Relaxed crystal structures

Sr15Cu8ZnIr8O48 (P1), relaxed in r2SCAN+U:
{"group": "P1", "cell": {"a": 10.762, "b": 10.741, "c": 11.519, "alpha": 61.5, "beta": 61.59, "gamma": 89.8}, "sites": [["Zn", "1a", 0.127, 0.4014, 0.6616], ["Sr", "1a", 0.128, 0.3776, 0.2459], ["Sr", "1a", 0.3766, 0.6272, 0.2469], ["Sr", "1a", 0.3679, 0.6164, 0.7527], ["Sr", "1a", 0.1268, 0.8717, 0.252], ["Sr", "1a", 0.1239, 0.8731, 0.7519], ["Sr", "1a", 0.3677, 0.1283, 0.7533], ["Sr", "1a", 0.3748, 0.1347, 0.2377], ["Sr", "1a", 0.6244, 0.3748, 0.7467], ["Sr", "1a", 0.6293, 0.3746, 0.2502], ["Sr", "1a", 0.8721, 0.6268, 0.2466], ["Sr", "1a", 0.8779, 0.6142, 0.759], ["Sr", "1a", 0.6289, 0.88, 0.243], ["Sr", "1a", 0.6203, 0.8711, 0.754], ["Sr", "1a", 0.8765, 0.126, 0.7432], ["Sr", "1a", 0.8793, 0.1233, 0.2559], ["Cu", "1a", 0.503, 0.0023, 0.9971], ["Cu", "1a", 0.5075, 0.502, 0.9919], ["Cu", "1a", 0.4915, 0.4975, 0.5074], ["Cu", "1a", 0.5003, -0.0017, 0.5001], ["Cu", "1a", 1.0027, 0.0065, 0.9952], ["Cu", "1a", 1.0034, 0.4994, 0.9976], ["Cu", "1a", 0.9981, 0.5057, 0.4897], ["Cu", "1a", 0.9973, -0.0035, 0.5003], ["Ir", "1a", 0.2494, 0.7505, -0.0011], ["Ir", "1a", 0.2499, 0.2472, 0.0003], ["Ir", "1a", 0.2483, 0.2443, 0.5023], ["Ir", "1a", 0.2522, 0.7567, 0.498], ["Ir", "1a", 0.7501, 0.7505, -0.0013], ["Ir", "1a", 0.7585, 0.2469, 0.0017], ["Ir", "1a", 0.7479, 0.2488, 0.4997], ["Ir", "1a", 0.7464, 0.7469, 0.5033], ["O", "1a", 0.126, 0.6371, 0.227], ["O", "1a", 0.1365, 0.6426, 0.7225], ["O", "1a", 0.376, 0.3686, 0.2782], ["O", "1a", 0.3754, 0.3641, 0.7768], ["O", "1a", 0.4028, 0.1502, 1.0018], ["O", "1a", 0.3926, 0.6442, 1.0119], ["O", "1a", 0.1074, 0.3496, 0.0025], ["O", "1a", 0.1052, 0.8546, -0.0113], ["O", "1a", 0.1547, 0.0952, 1.0029], ["O", "1a", 0.155, 0.6009, 0.9953], ["O", "1a", 0.3469, 0.3864, 0.0179], ["O", "1a", 0.3473, 0.8962, 0.003], ["O", "1a", 0.1221, 0.1268, 0.7274], ["O", "1a", 0.1322, 0.1278, 0.2295], ["O", "1a", 0.3691, 0.8615, 0.7724], ["O", "1a", 0.3676, 0.8702, 0.2709], ["O", "1a", 0.4006, 0.6575, 0.4963], ["O", "1a", 0.3954, 0.1482, 0.5112], ["O", "1a", 0.096, 0.8449, 0.4985], ["O", "1a", 0.1038, 0.3535, 0.4915], ["O", "1a", 0.1562, 0.6046, 0.4912], ["O", "1a", 0.1576, 0.1053, 0.4872], ["O", "1a", 0.3438, 0.9087, 0.4975], ["O", "1a", 0.3214, 0.3877, 0.5365], ["O", "1a", 0.6306, 0.6341, 0.2262], ["O", "1a", 0.6172, 0.6396, 0.7284], ["O", "1a", 0.8677, 0.3676, 0.2742], ["O", "1a", 0.9153, 0.3522, 0.7763], ["O", "1a", 0.869, 0.1151, 1.0528], ["O", "1a", 0.8981, 0.6482, 1.0014], ["O", "1a", 0.6395, 0.3741, -0.0457], ["O", "1a", 0.6, 0.8481, -0.0038], ["O", "1a", 0.6677, 0.1139, 0.9767], ["O", "1a", 0.656, 0.6001, 0.9957], ["O", "1a", 0.8473, 0.3856, 0.0195], ["O", "1a", 0.846, 0.8955, 0.0042], ["O", "1a", 0.6297, 0.1308, 0.7253], ["O", "1a", 0.614, 0.1452, 0.2217], ["O", "1a", 0.868, 0.8659, 0.7722], ["O", "1a", 0.8757, 0.8517, 0.2802], ["O", "1a", 0.8815, 0.6341, 0.5308], ["O", "1a", 0.9007, 0.1534, 0.4988], ["O", "1a", 0.6053, 0.8541, 0.482], ["O", "1a", 0.5979, 0.3489, 0.4977], ["O", "1a", 0.6507, 0.6006, 0.4964], ["O", "1a", 0.6562, 0.1032, 0.4905], ["O", "1a", 0.8382, 0.8961, 0.5088], ["O", "1a", 0.8392, 0.3958, 0.5091]]}

Sr15Cu8GaIr8O48 (P1), relaxed in r2SCAN+U:
{"group": "P1", "cell": {"a": 10.793, "b": 10.779, "c": 11.482, "alpha": 61.49, "beta": 61.56, "gamma": 89.69}, "sites": [["Ga", "1a", 0.133, 0.4391, 0.6602], ["Sr", "1a", 0.1244, 0.3818, 0.2407], ["Sr", "1a", 0.3848, 0.6247, 0.2423], ["Sr", "1a", 0.3748, 0.6289, 0.7394], ["Sr", "1a", 0.1256, 0.8664, 0.261], ["Sr", "1a", 0.1214, 0.881, 0.7487], ["Sr", "1a", 0.3654, 0.1232, 0.7613], ["Sr", "1a", 0.3815, 0.1498, 0.2262], ["Sr", "1a", 0.6167, 0.3797, 0.7468], ["Sr", "1a", 0.6231, 0.3618, 0.2649], ["Sr", "1a", 0.8728, 0.6382, 0.2362], ["Sr", "1a", 0.8725, 0.6134, 0.7633], ["Sr", "1a", 0.6318, 0.8889, 0.236], ["Sr", "1a", 0.6245, 0.8676, 0.7583], ["Sr", "1a", 0.8746, 0.138, 0.7349], ["Sr", "1a", 0.8772, 0.1132, 0.2653], ["Cu", "1a", 0.5032, 0.004, 0.9963], ["Cu", "1a", 0.5069, 0.5029, 0.9908], ["Cu", "1a", 0.4884, 0.4971, 0.5084], ["Cu", "1a", 0.4935, -0.0021, 0.5062], ["Cu", "1a", 1.005, 0.008, 0.9933], ["Cu", "1a", 1.0046, 0.4976, 0.9964], ["Cu", "1a", 0.9971, 0.5057, 0.4845], ["Cu", "1a", 1.0006, -0.0023, 0.5023], ["Ir", "1a", 0.2501, 0.7512, -0.0021], ["Ir", "1a", 0.2465, 0.2455, 0.0062], ["Ir", "1a", 0.2388, 0.2431, 0.5086], ["Ir", "1a", 0.2576, 0.752, 0.4951], ["Ir", "1a", 0.7526, 0.7515, -0.0033], ["Ir", "1a", 0.7627, 0.2498, 0.0001], ["Ir", "1a", 0.7435, 0.2509, 0.5015], ["Ir", "1a", 0.7486, 0.7475, 0.5017], ["O", "1a", 0.1147, 0.6321, 0.2242], ["O", "1a", 0.1457, 0.5739, 0.7196], ["O", "1a", 0.3786, 0.3696, 0.2851], ["O", "1a", 0.3623, 0.3731, 0.783], ["O", "1a", 0.4071, 0.156, 0.9882], ["O", "1a", 0.3859, 0.6379, 1.0193], ["O", "1a", 0.0947, 0.3389, 0.0353], ["O", "1a", 0.1136, 0.8636, -0.0194], ["O", "1a", 0.1531, 0.0982, 1.0037], ["O", "1a", 0.1622, 0.6168, 0.9721], ["O", "1a", 0.3484, 0.3805, 0.0248], ["O", "1a", 0.341, 0.8841, 0.0222], ["O", "1a", 0.1085, 0.1198, 0.7308], ["O", "1a", 0.1382, 0.1157, 0.2344], ["O", "1a", 0.3831, 0.8686, 0.7746], ["O", "1a", 0.3668, 0.8963, 0.2733], ["O", "1a", 0.419, 0.6679, 0.458], ["O", "1a", 0.3864, 0.1424, 0.524], ["O", "1a", 0.0938, 0.8308, 0.5326], ["O", "1a", 0.1002, 0.354, 0.4861], ["O", "1a", 0.1623, 0.6132, 0.4691], ["O", "1a", 0.1654, 0.1049, 0.4796], ["O", "1a", 0.3335, 0.859, 0.5531], ["O", "1a", 0.2984, 0.383, 0.5611], ["O", "1a", 0.6385, 0.6181, 0.2227], ["O", "1a", 0.6151, 0.6388, 0.727], ["O", "1a", 0.8614, 0.3847, 0.2771], ["O", "1a", 0.9289, 0.359, 0.7698], ["O", "1a", 0.8749, 0.1199, 1.0455], ["O", "1a", 0.9076, 0.6552, 0.9748], ["O", "1a", 0.6462, 0.3801, -0.0521], ["O", "1a", 0.5978, 0.8473, 0.0138], ["O", "1a", 0.6689, 0.1225, 0.9724], ["O", "1a", 0.6542, 0.6179, 0.9794], ["O", "1a", 0.8418, 0.3837, 0.0275], ["O", "1a", 0.8452, 0.8809, 0.021], ["O", "1a", 0.6278, 0.1203, 0.7272], ["O", "1a", 0.6151, 0.1436, 0.2194], ["O", "1a", 0.8645, 0.8831, 0.7716], ["O", "1a", 0.881, 0.8556, 0.2787], ["O", "1a", 0.8823, 0.6335, 0.5302], ["O", "1a", 0.8992, 0.1568, 0.4871], ["O", "1a", 0.6162, 0.8655, 0.4757], ["O", "1a", 0.5842, 0.3421, 0.5164], ["O", "1a", 0.652, 0.6076, 0.4902], ["O", "1a", 0.6577, 0.118, 0.4742], ["O", "1a", 0.8429, 0.8884, 0.5164], ["O", "1a", 0.8324, 0.3834, 0.5275]]}

Sr15Cu8Ir8SbO48 (P1), relaxed in r2SCAN+U:
{"group": "P1", "cell": {"a": 10.774, "b": 10.786, "c": 11.455, "alpha": 61.94, "beta": 61.65, "gamma": 90.06}, "sites": [["Sb", "1a", 0.1236, 0.3884, 0.6821], ["Sr", "1a", 0.1244, 0.3748, 0.2464], ["Sr", "1a", 0.3813, 0.6313, 0.2411], ["Sr", "1a", 0.3708, 0.6164, 0.7542], ["Sr", "1a", 0.1267, 0.8784, 0.2472], ["Sr", "1a", 0.1236, 0.8737, 0.754], ["Sr", "1a", 0.374, 0.1275, 0.7531], ["Sr", "1a", 0.3783, 0.1321, 0.2383], ["Sr", "1a", 0.6241, 0.3722, 0.7516], ["Sr", "1a", 0.6285, 0.3785, 0.2492], ["Sr", "1a", 0.8735, 0.625, 0.2493], ["Sr", "1a", 0.8754, 0.6254, 0.7496], ["Sr", "1a", 0.6275, 0.8781, 0.2466], ["Sr", "1a", 0.6245, 0.8751, 0.749], ["Sr", "1a", 0.8663, 0.1166, 0.7546], ["Sr", "1a", 0.8756, 0.1233, 0.2548], ["Cu", "1a", 0.5005, 0.0009, 0.9996], ["Cu", "1a", 0.5033, 0.501, 0.9958], ["Cu", "1a", 0.4963, 0.5011, 0.5048], ["Cu", "1a", 0.5003, 0.0001, 0.4997], ["Cu", "1a", 1.0028, 0.0027, 0.9987], ["Cu", "1a", 1.0027, 0.4996, 0.9949], ["Cu", "1a", 0.9963, 0.5085, 0.4875], ["Cu", "1a", 1.0012, 0.0017, 0.4979], ["Ir", "1a", 0.2507, 0.7486, -0.0004], ["Ir", "1a", 0.2481, 0.2494, 0.0002], ["Ir", "1a", 0.2538, 0.2419, 0.5005], ["Ir", "1a", 0.2528, 0.7577, 0.5001], ["Ir", "1a", 0.7519, 0.7503, -0.0006], ["Ir", "1a", 0.7541, 0.2501, 0.0032], ["Ir", "1a", 0.7487, 0.2504, 0.4996], ["Ir", "1a", 0.7478, 0.75, 0.5002], ["O", "1a", 0.1392, 0.6322, 0.2284], ["O", "1a", 0.1376, 0.649, 0.7249], ["O", "1a", 0.3564, 0.3673, 0.2776], ["O", "1a", 0.3721, 0.3628, 0.7759], ["O", "1a", 0.3991, 0.1494, 1.0014], ["O", "1a", 0.403, 0.6542, 0.9972], ["O", "1a", 0.1006, 0.3459, 0.0088], ["O", "1a", 0.0997, 0.846, 0.0034], ["O", "1a", 0.1536, 0.0961, 1.0031], ["O", "1a", 0.1518, 0.5975, 1.0021], ["O", "1a", 0.3479, 0.3946, 0.0072], ["O", "1a", 0.3476, 0.8989, -0.0005], ["O", "1a", 0.1383, 0.1339, 0.7273], ["O", "1a", 0.1351, 0.1329, 0.2293], ["O", "1a", 0.3615, 0.8614, 0.7736], ["O", "1a", 0.3616, 0.8583, 0.2738], ["O", "1a", 0.4023, 0.6574, 0.5002], ["O", "1a", 0.4097, 0.1563, 0.4972], ["O", "1a", 0.0988, 0.846, 0.4972], ["O", "1a", 0.0904, 0.3442, 0.5362], ["O", "1a", 0.1479, 0.5915, 0.5108], ["O", "1a", 0.1584, 0.0927, 0.498], ["O", "1a", 0.3493, 0.9122, 0.4901], ["O", "1a", 0.3387, 0.4031, 0.5078], ["O", "1a", 0.6357, 0.6393, 0.2267], ["O", "1a", 0.6344, 0.6364, 0.7268], ["O", "1a", 0.8628, 0.3636, 0.2728], ["O", "1a", 0.8834, 0.3628, 0.7715], ["O", "1a", 0.89, 0.1418, 1.0171], ["O", "1a", 0.8987, 0.6502, 1.0026], ["O", "1a", 0.6111, 0.355, -0.0144], ["O", "1a", 0.6048, 0.8528, -0.0054], ["O", "1a", 0.6561, 0.1051, 0.9958], ["O", "1a", 0.6493, 0.6005, 1.0031], ["O", "1a", 0.8449, 0.4015, 0.004], ["O", "1a", 0.8508, 0.9017, -0.0031], ["O", "1a", 0.6352, 0.137, 0.7269], ["O", "1a", 0.6301, 0.1426, 0.2275], ["O", "1a", 0.8662, 0.8611, 0.7725], ["O", "1a", 0.8626, 0.8619, 0.2739], ["O", "1a", 0.9012, 0.6566, 0.5002], ["O", "1a", 0.9029, 0.1567, 0.4992], ["O", "1a", 0.5976, 0.8458, 0.4996], ["O", "1a", 0.5985, 0.3481, 0.4995], ["O", "1a", 0.6541, 0.5977, 0.5006], ["O", "1a", 0.6547, 0.098, 0.5011], ["O", "1a", 0.8441, 0.9001, 0.5014], ["O", "1a", 0.8453, 0.4028, 0.4986]]}

Sr15Cu8SnIr8O48 (P1), relaxed in r2SCAN+U:
{"group": "P1", "cell": {"a": 10.797, "b": 10.795, "c": 11.401, "alpha": 61.66, "beta": 61.73, "gamma": 90.03}, "sites": [["Sn", "1a", 0.1049, 0.4044, 0.7378], ["Sr", "1a", 0.1245, 0.3649, 0.2634], ["Sr", "1a", 0.3818, 0.6482, 0.2247], ["Sr", "1a", 0.3811, 0.6167, 0.758], ["Sr", "1a", 0.1259, 0.8881, 0.2371], ["Sr", "1a", 0.1209, 0.8499, 0.768], ["Sr", "1a", 0.3802, 0.1326, 0.7331], ["Sr", "1a", 0.3857, 0.1158, 0.2573], ["Sr", "1a", 0.636, 0.3685, 0.7623], ["Sr", "1a", 0.6208, 0.3832, 0.243], ["Sr", "1a", 0.8733, 0.6188, 0.2564], ["Sr", "1a", 0.8742, 0.6519, 0.7329], ["Sr", "1a", 0.6221, 0.8563, 0.2714], ["Sr", "1a", 0.6223, 0.8827, 0.7427], ["Sr", "1a", 0.8714, 0.1093, 0.7588], ["Sr", "1a", 0.86, 0.1265, 0.2565], ["Cu", "1a", 0.5053, 0.0074, 0.9934], ["Cu", "1a", 0.5012, 0.4986, 0.9995], ["Cu", "1a", 0.4846, 0.4911, 0.5176], ["Cu", "1a", 0.4964, 0.0021, 0.4997], ["Cu", "1a", 1.0097, 0.0099, 0.9858], ["Cu", "1a", 1.0028, 0.493, 1.0009], ["Cu", "1a", 1.0012, 0.5013, 0.4975], ["Cu", "1a", 1.0047, 0.0058, 0.4936], ["Ir", "1a", 0.2481, 0.7477, 0.0004], ["Ir", "1a", 0.2581, 0.2496, -0.0116], ["Ir", "1a", 0.235, 0.2439, 0.5141], ["Ir", "1a", 0.2535, 0.749, 0.4978], ["Ir", "1a", 0.7497, 0.7518, 0.0029], ["Ir", "1a", 0.7608, 0.2554, -0.0038], ["Ir", "1a", 0.7471, 0.2543, 0.5001], ["Ir", "1a", 0.7534, 0.752, 0.4976], ["O", "1a", 0.1367, 0.6209, 0.2277], ["O", "1a", 0.1135, 0.6149, 0.7277], ["O", "1a", 0.3584, 0.3942, 0.2942], ["O", "1a", 0.4078, 0.3568, 0.771], ["O", "1a", 0.3796, 0.1292, 1.0381], ["O", "1a", 0.4039, 0.654, 0.9841], ["O", "1a", 0.1396, 0.378, -0.0795], ["O", "1a", 0.0933, 0.8398, 0.0167], ["O", "1a", 0.1711, 0.106, 0.9757], ["O", "1a", 0.1565, 0.6066, 0.9828], ["O", "1a", 0.3394, 0.3892, 0.0141], ["O", "1a", 0.3459, 0.8856, 0.014], ["O", "1a", 0.1219, 0.09, 0.73], ["O", "1a", 0.1096, 0.1511, 0.2092], ["O", "1a", 0.3606, 0.8734, 0.7737], ["O", "1a", 0.3809, 0.8598, 0.2734], ["O", "1a", 0.3928, 0.6416, 0.5226], ["O", "1a", 0.4023, 0.163, 0.4874], ["O", "1a", 0.1117, 0.8561, 0.4799], ["O", "1a", 0.0768, 0.3318, 0.5309], ["O", "1a", 0.1648, 0.5863, 0.4992], ["O", "1a", 0.1675, 0.1292, 0.4548], ["O", "1a", 0.337, 0.8907, 0.5176], ["O", "1a", 0.2866, 0.3555, 0.5988], ["O", "1a", 0.6159, 0.6361, 0.2295], ["O", "1a", 0.6407, 0.6205, 0.7262], ["O", "1a", 0.8795, 0.3668, 0.2732], ["O", "1a", 0.8935, 0.4086, 0.7674], ["O", "1a", 0.9423, 0.188, 0.9346], ["O", "1a", 0.8853, 0.6386, 1.0191], ["O", "1a", 0.5918, 0.3397, 0.0369], ["O", "1a", 0.6155, 0.8673, -0.0242], ["O", "1a", 0.6698, 0.1373, 0.9593], ["O", "1a", 0.6561, 0.6141, 0.9859], ["O", "1a", 0.8426, 0.3676, 0.044], ["O", "1a", 0.8379, 0.8907, 0.0226], ["O", "1a", 0.6201, 0.1403, 0.7275], ["O", "1a", 0.6403, 0.1061, 0.2266], ["O", "1a", 0.882, 0.8654, 0.7752], ["O", "1a", 0.8668, 0.8845, 0.2703], ["O", "1a", 0.9113, 0.6632, 0.4807], ["O", "1a", 0.8861, 0.1443, 0.5159], ["O", "1a", 0.5975, 0.8443, 0.5181], ["O", "1a", 0.6059, 0.3624, 0.4806], ["O", "1a", 0.6606, 0.6184, 0.478], ["O", "1a", 0.6502, 0.1091, 0.493], ["O", "1a", 0.8437, 0.8891, 0.5197], ["O", "1a", 0.839, 0.398, 0.5126]]}

Sr15CaCu8Ir8O48 (I-4), relaxed in r2SCAN+U:
{"group": "I-4", "cell": {"a": 10.734, "c": 17.004}, "sites": [["Sr", "2a", 0, 0, 0], ["Sr", "2b", 0, 0, 0.5], ["Sr", "2c", 0, 0.5, 0.25], ["Sr", "4e", 0, 0, 0.2468], ["Sr", "4f", 0, 0.5, 0.0024], ["Sr", "8g", 0.2489, 0.2495, 0.9994], ["Sr", "8g", 0.249, 0.2498, 0.7494], ["Ca", "2d", 0, 0.5, 0.75], ["Cu", "8g", 0, 0.2496, 0.1254], ["Cu", "8g", 0, 0.2506, 0.6255], ["Ir", "8g", 0.0009, 0.248, 0.3746], ["Ir", "8g", 0.0013, 0.7462, 0.8746], ["O", "8g", 0.0014, 0.2489, 0.261], ["O", "8g", 0.0008, 0.7527, 0.4882], ["O", "8g", 0.0022, 0.2522, 0.9884], ["O", "8g", 0.0029, 0.7415, 0.7611], ["O", "8g", 0.0916, 0.4064, 0.8725], ["O", "8g", 0.0942, 0.9035, 0.3727], ["O", "8g", 0.0993, 0.3994, 0.3749], ["O", "8g", 0.0987, 0.8987, 0.8753], ["O", "8g", 0.1469, 0.1526, 0.8731], ["O", "8g", 0.1474, 0.6517, 0.3748], ["O", "8g", 0.1553, 0.3439, 0.6225], ["O", "8g", 0.1549, 0.8449, 0.6251]]}
